Relaxed crystal structures

U2Co3Al (P63/mmc), relaxed in PBE:
{"group": "P6_3/mmc", "cell": {"a": 5.138, "c": 7.659}, "sites": [["U", "4f", "1/3", "2/3", 0.0707], ["Al", "2a", 0, 0, 0], ["Co", "6h", 0.8301, 0.6602, 0.25]]}

Y6Ir2Al (Immm), relaxed in r2SCAN:
{"group": "Immm", "cell": {"a": 9.414, "b": 9.555, "c": 10.321}, "sites": [["Y", "8n", 0.283, 0.1797, 0], ["Y", "8m", 0.3107, 0, 0.3307], ["Y", "8l", 0, 0.1977, 0.2393], ["Ir", "4j", 0.5, 0, 0.1286], ["Ir", "4g", 0, 0.3241, 0], ["Al", "2c", 0.5, 0.5, 0], ["Al", "2a", 0, 0, 0]]}

Sc6Ir2Al (Immm), relaxed in r2SCAN:
{"group": "Immm", "cell": {"a": 8.799, "b": 8.754, "c": 9.749}, "sites": [["Sc", "8n", 0.286, 0.1826, 0], ["Sc", "8m", 0.3011, 0, 0.3321], ["Sc", "8l", 0, 0.2014, 0.2395], ["Ir", "4j", 0.5, 0, 0.1374], ["Ir", "4g", 0, 0.3276, 0], ["Al", "2c", 0.5, 0.5, 0], ["Al", "2a", 0, 0, 0]]}

Gd6Ir2Al (Immm), relaxed in r2SCAN:
{"group": "Immm", "cell": {"a": 9.323, "b": 9.524, "c": 10.608}, "sites": [["Gd", "8n", 0.2932, 0.1788, 0], ["Gd", "8m", 0.3092, 0, 0.3345], ["Gd", "8l", 0, 0.1946, 0.2383], ["Ir", "4j", 0.5, 0, 0.1371], ["Ir", "4g", 0, 0.3163, 0], ["Al", "2c", 0.5, 0.5, 0], ["Al", "2a", 0, 0, 0]]}

Y6Ir2Al (Immm), no spin, relaxed in r2SCAN:
{"group": "Immm", "cell": {"a": 9.414, "b": 9.555, "c": 10.322}, "sites": [["Y", "8n", 0.283, 0.1797, 0], ["Y", "8m", 0.3107, 0, 0.3307], ["Y", "8l", 0, 0.1977, 0.2392], ["Ir", "4j", 0.5, 0, 0.1286], ["Ir", "4g", 0, 0.3242, 0], ["Al", "2c", 0.5, 0.5, 0], ["Al", "2a", 0, 0, 0]]}

Lu6Ir2Al (Immm), relaxed in r2SCAN:
{"group": "Immm", "cell": {"a": 9.114, "b": 9.155, "c": 10.172}, "sites": [["Lu", "8n", 0.2861, 0.1809, 0], ["Lu", "8m", 0.306, 0, 0.333], ["Lu", "8l", 0, 0.1989, 0.2407], ["Ir", "4j", 0.5, 0, 0.1342], ["Ir", "4g", 0, 0.3246, 0], ["Al", "2c", 0.5, 0.5, 0], ["Al", "2a", 0, 0, 0]]}

La6Ir2Al (Immm), relaxed in r2SCAN:
{"group": "Immm", "cell": {"a": 9.646, "b": 10.242, "c": 10.921}, "sites": [["La", "8n", 0.2958, 0.1705, 0], ["La", "8m", 0.3152, 0, 0.3402], ["La", "8l", 0, 0.1942, 0.2359], ["Ir", "4j", 0.5, 0, 0.1448], ["Ir", "4g", 0, 0.2767, 0], ["Al", "2c", 0.5, 0.5, 0], ["Al", "2a", 0, 0, 0]]}

Zr2Cu3Al (P63/mmc), no spin, relaxed in r2SCAN:
{"group": "P6_3/mmc", "cell": {"a": 5.179, "c": 8.067}, "sites": [["Zr", "4f", "1/3", "2/3", 0.0452], ["Al", "2a", 0, 0, 0], ["Cu", "6h", 0.8296, 0.6592, 0.25]]}

Y6Ir2Al (Immm), relaxed in PBE:
{"group": "Immm", "cell": {"a": 9.409, "b": 9.51, "c": 10.396}, "sites": [["Y", "8n", 0.2834, 0.1802, 0], ["Y", "8m", 0.3093, 0, 0.3311], ["Y", "8l", 0, 0.1975, 0.24], ["Ir", "4j", 0.5, 0, 0.1301], ["Ir", "4g", 0, 0.3239, 0], ["Al", "2c", 0.5, 0.5, 0], ["Al", "2a", 0, 0, 0]]}
